Relaxed structures from a DFT study of the gas-phase reaction MoOF4 + cyclo[OSiH2OSiH2OSiH2] → MoO(OSiH2OSiH2OSiH2F)F3; second reactant: a molecular model of a siloxane ring of three Si, surface modeled: silica

They can include metastable forms and fragments. Learned potentials proposed many of the starting structures.

A free molecule (4 F, 6 H, 1 Mo, 4 O and 3 Si atoms, singlet), relaxed in ωB97X-D3(BJ):
18
pbc="F F F"
Mo 1.06 -1.547 1.257
F -0.715 -1.415 0.651
F 2.612 -0.849 1.962
F 0.296 -1.216 2.914
O 1.324 -3.161 1.291
O 1.584 -1.08 -0.441
Si 1.359 -0.076 -1.741
H 1.886 1.258 -1.383
H 2.067 -0.681 -2.884
O -0.224 0.003 -2.084
Si -1.703 0.507 -1.606
H -2.562 -0.66 -1.333
H -2.262 1.367 -2.669
O -1.566 1.442 -0.264
Si -1.011 1.526 1.249
H -0.866 2.938 1.644
H -1.792 0.716 2.195
F 0.513 0.93 1.242

The reactants' complex (4 F, 6 H, 1 Mo, 4 O and 3 Si atoms, singlet), relaxed in ωB97X-D3(BJ):
18
pbc="F F F"
Mo 0.299 -1.637 2.075
F -0.06 -0.025 2.917
F 0.573 -2.785 0.646
F 2.028 -1.046 1.84
F -1.51 -1.791 1.76
O 0.482 -2.642 3.35
O 0.027 -0.148 0.188
Si -0.031 -0.898 -1.318
H -1.104 -1.904 -1.295
H 1.306 -1.446 -1.608
O -0.402 0.25 -2.42
Si -0.345 1.889 -2.396
H -1.645 2.427 -2.849
H 0.767 2.373 -3.24
O -0.066 2.318 -0.838
Si -0.077 1.488 0.569
H -1.354 1.716 1.267
H 1.112 1.859 1.352
